Relaxed structures: BiOCl on SnSe2

In the stack, the two sheets are strained by up to about 3% to share a cell.

The stack (Bi20Cl20O20Se24Sn12), relaxed in r2SCAN+rVV10:
96
Lattice="7.669 0 0 0 19.5492 0 0 0 25.8391" pbc="T T F"
Se 0.003 2.176 6.999
Se 3.838 2.176 6.999
Se 1.916 5.436 7.007
Se 5.751 5.436 7.007
Se 0.003 8.687 7.002
Se 3.838 8.687 7.002
Se 1.914 11.951 6.989
Se 5.749 11.951 6.989
Se 0.005 15.202 6.978
Se 3.839 15.202 6.978
Se 1.915 18.473 6.987
Se 5.749 18.473 6.987
Sn 1.919 3.255 8.586
Sn 5.753 3.255 8.586
Sn 0.001 6.517 8.594
Sn 3.835 6.517 8.594
Sn 1.918 9.781 8.58
Sn 5.752 9.781 8.58
Sn 0.001 13.037 8.576
Sn 3.835 13.037 8.576
Sn 1.918 16.286 8.561
Sn 5.752 16.286 8.561
Sn 0 19.545 8.579
Sn 3.835 19.545 8.579
Se 3.825 17.359 10.142
Se 7.659 17.359 10.142
Se 1.924 1.071 10.175
Se 5.759 1.07 10.175
Se 3.831 4.335 10.174
Se 7.666 4.335 10.174
Se 1.922 7.61 10.183
Se 5.757 7.61 10.183
Se 3.828 10.874 10.159
Se 7.662 10.874 10.159
Se 1.927 14.12 10.163
Se 5.761 14.12 10.163
Cl 0.306 2.131 13.528
Cl 4.14 2.131 13.528
Cl 0.312 6.043 13.532
Cl 4.147 6.043 13.532
Cl 0.301 13.851 13.532
Cl 4.135 13.851 13.532
Cl 0.318 9.924 13.559
Cl 4.152 9.924 13.559
Cl 0.323 17.779 13.579
Cl 4.158 17.779 13.579
Bi 2.226 0.174 14.915
Bi 6.061 0.174 14.915
Bi 2.228 4.08 14.911
Bi 6.063 4.08 14.911
Bi 2.225 7.986 14.91
Bi 6.06 7.986 14.91
Bi 2.227 11.901 14.917
Bi 6.061 11.901 14.917
Bi 2.226 15.806 14.919
Bi 6.061 15.806 14.919
O 0.31 0.174 16.19
O 4.144 0.174 16.19
O 2.226 2.128 16.166
O 6.06 2.128 16.166
O 0.309 4.08 16.183
O 4.143 4.08 16.183
O 2.226 6.031 16.165
O 6.061 6.031 16.165
O 0.31 7.987 16.189
O 4.145 7.987 16.189
O 2.228 9.946 16.166
O 6.063 9.946 16.166
O 0.308 11.902 16.186
O 4.143 11.902 16.186
O 2.225 13.855 16.167
O 6.059 13.855 16.167
O 0.309 15.805 16.188
O 4.143 15.805 16.188
O 2.228 17.764 16.168
O 6.062 17.764 16.168
Bi 0.309 2.127 17.439
Bi 4.143 2.127 17.439
Bi 0.309 6.035 17.437
Bi 4.144 6.035 17.437
Bi 0.309 9.941 17.436
Bi 4.143 9.941 17.436
Bi 0.308 13.854 17.442
Bi 4.142 13.854 17.442
Bi 0.309 17.767 17.438
Bi 4.143 17.767 17.438
Cl 2.227 0.168 18.819
Cl 6.061 0.168 18.819
Cl 2.225 4.079 18.819
Cl 6.06 4.079 18.819
Cl 2.227 7.99 18.819
Cl 6.062 7.99 18.819
Cl 2.227 11.9 18.818
Cl 6.062 11.9 18.818
Cl 2.228 15.808 18.818
Cl 6.063 15.808 18.818
